Relaxed structures: R-3m B6P(01-12) on Pbcn BiVO4(001)

2 cells of B6P(01-12) on 1 of BiVO4(001), with [01-1-1] along [100]; the film is strained by −0.2% and −4.2% in the plane and +0.8% along its normal. The learned potential PET-MAD placed the film on the substrate, for up to three pairs of terminations. DFT then relaxed up to 6 Å on each side of the interface, with the rest of the substrate held and the rest of the film rigid, and the same atoms of each slab alone.

The interface (120 B, 14 Bi, 56 O, 20 P and 14 V atoms), relaxed in r2SCAN+rVV10:
224
Lattice="5.0138 0 0 0 11.925 0 0 0 51.2" pbc="T T F"
O 0.518 3.656 6.827
O 1.986 9.62 6.828
O 4.021 5.944 7.147
O 3.493 11.914 7.151
V 4.989 4.732 7.913
V 2.53 10.696 7.914
Bi 4.909 1.335 8.123
Bi 2.611 7.294 8.122
O 1.387 5.548 8.728
O 1.118 11.508 8.732
O 4.153 3.76 9.081
O 3.367 9.725 9.081
O 1.723 2.328 9.613
O 0.782 8.289 9.611
O 3.684 6.488 9.848
O 3.84 0.531 9.852
Bi 2.537 4.543 10.595
Bi 4.986 10.506 10.591
V 2.498 1.334 10.72
V 0.007 7.296 10.719
O 1.264 0.426 11.543
O 1.243 6.39 11.542
O 3.213 2.396 11.801
O 4.304 8.357 11.798
O 0.726 3.663 12.207
O 1.78 9.624 12.208
O 3.735 5.558 12.42
O 3.786 11.52 12.42
Bi 0 1.413 13.296
V 0 4.702 13.296
Bi 2.507 7.375 13.296
V 2.507 10.665 13.296
O 1.279 5.558 14.172
O 1.228 11.52 14.172
O 4.276 3.655 14.397
O 3.244 9.617 14.397
O 1.769 2.308 14.824
O 0.737 8.27 14.824
O 3.786 0.405 15.048
O 3.735 6.367 15.048
V 2.507 1.26 15.924
Bi 2.507 4.55 15.924
V 0 7.223 15.924
Bi 0 10.512 15.924
O 1.228 0.405 16.801
O 1.279 6.367 16.801
O 3.244 2.308 17.025
O 4.276 8.27 17.025
O 0.737 3.655 17.452
O 1.769 9.617 17.452
O 3.735 5.558 17.677
O 3.786 11.52 17.677
Bi 0 1.413 18.553
V 0 4.702 18.553
Bi 2.507 7.375 18.553
V 2.507 10.665 18.553
O 1.277 5.557 19.413
O 1.227 11.513 19.41
O 4.268 3.669 19.648
O 3.254 9.636 19.649
O 1.726 2.206 20.178
O 0.808 8.188 20.2
O 3.666 6.428 20.336
O 3.867 0.457 20.37
Bi 2.489 4.603 21.126
Bi 0.033 10.538 21.172
V 2.525 1.217 21.273
V 4.981 7.215 21.288
O 1.449 0.131 22.114
O 1.062 6.115 22.173
O 3.119 2.282 22.447
O 4.361 8.305 22.364
O 0.573 3.632 22.544
O 1.888 9.6 22.783
O 3.636 5.562 22.86
O 3.889 11.566 22.942
V 0.061 4.862 23.474
V 2.5 10.789 23.693
Bi 4.654 1.538 24.073
Bi 2.749 7.377 24.432
O 1.256 11.56 24.716
O 4.164 3.843 24.794
O 1.284 5.51 24.752
O 3.413 9.852 24.96
B 0.623 5.481 26.027
B 0.584 11.392 25.959
B 4.085 0.361 26.131
B 4.183 4.524 26.074
B 4.03 10.523 26.072
B 4.07 6.3 26.162
P 1.551 2.444 26.511
P 1.487 8.359 26.637
B 0.523 0.885 27.036
B 0.565 4.004 27.048
B 0.508 9.967 26.963
B 0.495 6.829 27.079
B 3.07 5.392 27.322
B 3.058 11.396 27.318
B 1.415 11.374 27.517
B 1.432 5.425 27.572
B 3.997 0.856 27.803
B 4.012 3.992 27.77
B 3.981 6.789 27.834
B 3.984 9.976 27.767
P 3.026 2.429 28.135
P 3.042 8.388 28.175
B 0.408 0.384 28.735
B 0.411 4.458 28.743
B 0.408 10.423 28.707
B 0.403 6.336 28.768
B 3.96 11.37 28.839
B 3.958 5.381 28.855
B 2.271 2.425 29.889
B 2.267 8.389 29.903
B 0.804 1.488 30.005
B 0.801 3.35 30.007
B 0.795 7.454 30.014
B 0.797 9.316 29.997
P 3.168 5.4 30.582
P 3.173 11.366 30.575
B 2.238 1.045 30.943
B 2.237 3.801 30.943
B 2.238 7.008 30.943
B 2.237 9.763 30.943
B 4.798 2.421 31.223
B 4.798 8.384 31.223
B 3.164 2.422 31.436
B 3.164 8.385 31.436
B 0.714 1.046 31.717
B 0.71 3.798 31.715
B 0.714 7.009 31.717
B 0.71 9.761 31.715
P 4.795 5.404 32.078
P 4.795 11.367 32.078
B 2.149 1.487 32.658
B 2.15 3.358 32.659
B 2.149 7.45 32.658
B 2.15 9.32 32.659
B 0.684 2.423 32.772
B 0.684 8.385 32.772
B 4.016 5.405 33.809
B 4.016 11.367 33.809
B 2.547 0.375 33.922
B 2.551 4.47 33.923
B 2.547 6.338 33.922
B 2.551 10.432 33.923
P 4.92 2.423 34.505
P 4.92 8.385 34.505
B 3.987 0.82 34.864
B 3.987 4.027 34.864
B 3.987 6.782 34.864
B 3.987 9.989 34.864
B 1.534 5.403 35.145
B 1.534 11.365 35.145
B 4.914 5.404 35.358
B 4.914 11.366 35.358
B 2.46 0.817 35.637
B 2.464 4.028 35.638
B 2.46 6.779 35.637
B 2.464 9.99 35.638
P 1.532 2.423 35.999
P 1.532 8.386 35.999
B 3.9 0.376 36.58
B 3.899 4.469 36.579
B 3.9 6.339 36.58
B 3.899 10.431 36.579
B 2.434 5.404 36.694
B 2.434 11.367 36.694
B 0.752 2.424 37.73
B 0.752 8.386 37.73
B 4.301 1.488 37.844
B 4.297 3.356 37.843
B 4.301 7.451 37.844
B 4.297 9.319 37.843
P 1.656 5.404 38.426
P 1.656 11.367 38.426
B 0.724 1.045 38.786
B 0.723 3.801 38.786
B 0.724 7.008 38.786
B 0.723 9.763 38.786
B 3.284 2.421 39.066
B 3.284 8.384 39.066
B 1.65 2.422 39.279
B 1.65 8.385 39.279
B 4.214 1.046 39.559
B 4.21 3.798 39.558
B 4.214 7.009 39.559
B 4.21 9.761 39.558
P 3.276 5.402 39.924
P 3.276 11.365 39.924
B 0.631 1.483 40.497
B 0.631 3.364 40.497
B 0.631 7.445 40.497
B 0.631 9.326 40.497
B 4.194 2.424 40.597
B 4.194 8.386 40.597
B 2.464 5.405 41.649
B 2.464 11.367 41.649
B 1.004 0.379 41.773
B 1.006 4.467 41.776
B 1.004 6.341 41.773
B 1.006 10.429 41.776
P 3.441 2.425 42.326
P 3.441 8.388 42.326
B 2.445 0.877 42.67
B 2.445 3.972 42.673
B 2.445 6.84 42.67
B 2.445 9.934 42.673
B 5.002 5.406 42.971
B 5.002 11.368 42.971
B 3.383 5.408 43.152
B 3.383 11.37 43.152
B 0.885 0.911 43.492
B 0.882 3.938 43.496
B 0.885 6.874 43.492
B 0.882 9.9 43.496
P 4.84 2.423 44.007
P 4.84 8.385 44.007
B 2.329 0.263 44.261
B 2.326 4.594 44.263
B 2.329 6.225 44.261
B 2.326 10.557 44.263
B 0.943 5.409 44.37
B 0.943 11.371 44.37

The strained slab of R-3m B6P(01-12) alone (120 B and 20 P atoms), relaxed in r2SCAN+rVV10:
140
Lattice="5.0138 0 0 0 11.925 0 0 0 32" pbc="T T F"
B 0.412 5.385 6.842
B 0.411 11.346 6.842
B 4.062 0.219 6.989
B 4.064 4.588 6.992
B 4.063 6.182 6.989
B 4.063 10.55 6.991
P 1.561 2.402 7.227
P 1.562 8.366 7.226
B 0.492 0.879 7.731
B 0.493 3.926 7.732
B 0.493 6.843 7.732
B 0.492 9.888 7.731
B 3.006 5.385 8.119
B 3.005 11.347 8.119
B 1.388 5.384 8.263
B 1.387 11.346 8.263
B 3.947 0.852 8.577
B 3.948 3.953 8.578
B 3.948 6.815 8.577
B 3.947 9.915 8.577
P 2.954 2.403 8.908
P 2.954 8.365 8.908
B 0.374 0.356 9.471
B 0.375 4.449 9.471
B 0.375 6.319 9.471
B 0.374 10.411 9.471
B 3.939 5.384 9.612
B 3.938 11.346 9.612
B 2.226 2.403 10.649
B 2.226 8.365 10.649
B 0.762 1.47 10.75
B 0.762 3.334 10.751
B 0.763 7.433 10.751
B 0.762 9.297 10.75
P 3.134 5.384 11.332
P 3.134 11.346 11.332
B 2.196 1.025 11.692
B 2.196 3.78 11.692
B 2.196 6.988 11.692
B 2.196 9.743 11.692
B 4.756 2.401 11.972
B 4.756 8.364 11.972
B 3.123 2.402 12.185
B 3.123 8.365 12.185
B 0.673 1.026 12.465
B 0.669 3.778 12.464
B 0.673 6.989 12.465
B 0.669 9.741 12.464
P 4.754 5.384 12.826
P 4.754 11.347 12.826
B 2.108 1.467 13.407
B 2.109 3.337 13.408
B 2.108 7.43 13.407
B 2.109 9.3 13.408
B 0.642 2.403 13.521
B 0.642 8.365 13.521
B 3.974 5.385 14.558
B 3.974 11.347 14.558
B 2.506 0.355 14.671
B 2.51 4.449 14.672
B 2.506 6.317 14.671
B 2.51 10.412 14.672
P 4.879 2.403 15.253
P 4.879 8.365 15.253
B 3.945 0.799 15.613
B 3.946 4.006 15.613
B 3.945 6.762 15.613
B 3.946 9.969 15.613
B 1.492 5.382 15.893
B 1.492 11.345 15.893
B 4.872 5.383 16.106
B 4.872 11.346 16.106
B 2.419 0.797 16.386
B 2.423 4.008 16.387
B 2.419 6.759 16.386
B 2.423 9.97 16.387
P 1.49 2.403 16.748
P 1.49 8.365 16.748
B 3.859 0.356 17.329
B 3.858 4.449 17.328
B 3.859 6.319 17.329
B 3.858 10.411 17.328
B 2.393 5.384 17.442
B 2.393 11.346 17.442
B 0.71 2.403 18.479
B 0.71 8.366 18.479
B 4.26 1.468 18.593
B 4.256 3.336 18.592
B 4.26 7.431 18.593
B 4.256 9.299 18.592
P 1.615 5.384 19.175
P 1.615 11.346 19.175
B 0.682 1.025 19.534
B 0.682 3.78 19.535
B 0.682 6.988 19.534
B 0.682 9.743 19.535
B 3.242 2.401 19.815
B 3.242 8.364 19.815
B 1.609 2.402 20.028
B 1.609 8.365 20.028
B 4.173 1.026 20.308
B 4.169 3.778 20.307
B 4.173 6.989 20.308
B 4.169 9.741 20.307
P 3.235 5.382 20.673
P 3.235 11.345 20.673
B 0.59 1.463 21.246
B 0.59 3.344 21.246
B 0.59 7.425 21.246
B 0.59 9.306 21.246
B 4.153 2.403 21.346
B 4.153 8.366 21.346
B 2.422 5.385 22.398
B 2.422 11.347 22.398
B 0.963 0.359 22.522
B 0.964 4.447 22.525
B 0.963 6.321 22.522
B 0.964 10.409 22.525
P 3.4 2.405 23.074
P 3.4 8.367 23.074
B 2.403 0.857 23.419
B 2.404 3.952 23.422
B 2.403 6.82 23.419
B 2.404 9.914 23.422
B 4.961 5.386 23.72
B 4.961 11.348 23.72
B 3.342 5.387 23.901
B 3.342 11.35 23.901
B 0.843 0.891 24.241
B 0.841 3.918 24.245
B 0.843 6.854 24.241
B 0.841 9.88 24.245
P 4.798 2.402 24.755
P 4.798 8.365 24.755
B 2.287 0.243 25.01
B 2.285 4.574 25.011
B 2.287 6.205 25.01
B 2.285 10.537 25.011
B 0.902 5.389 25.118
B 0.902 11.351 25.118
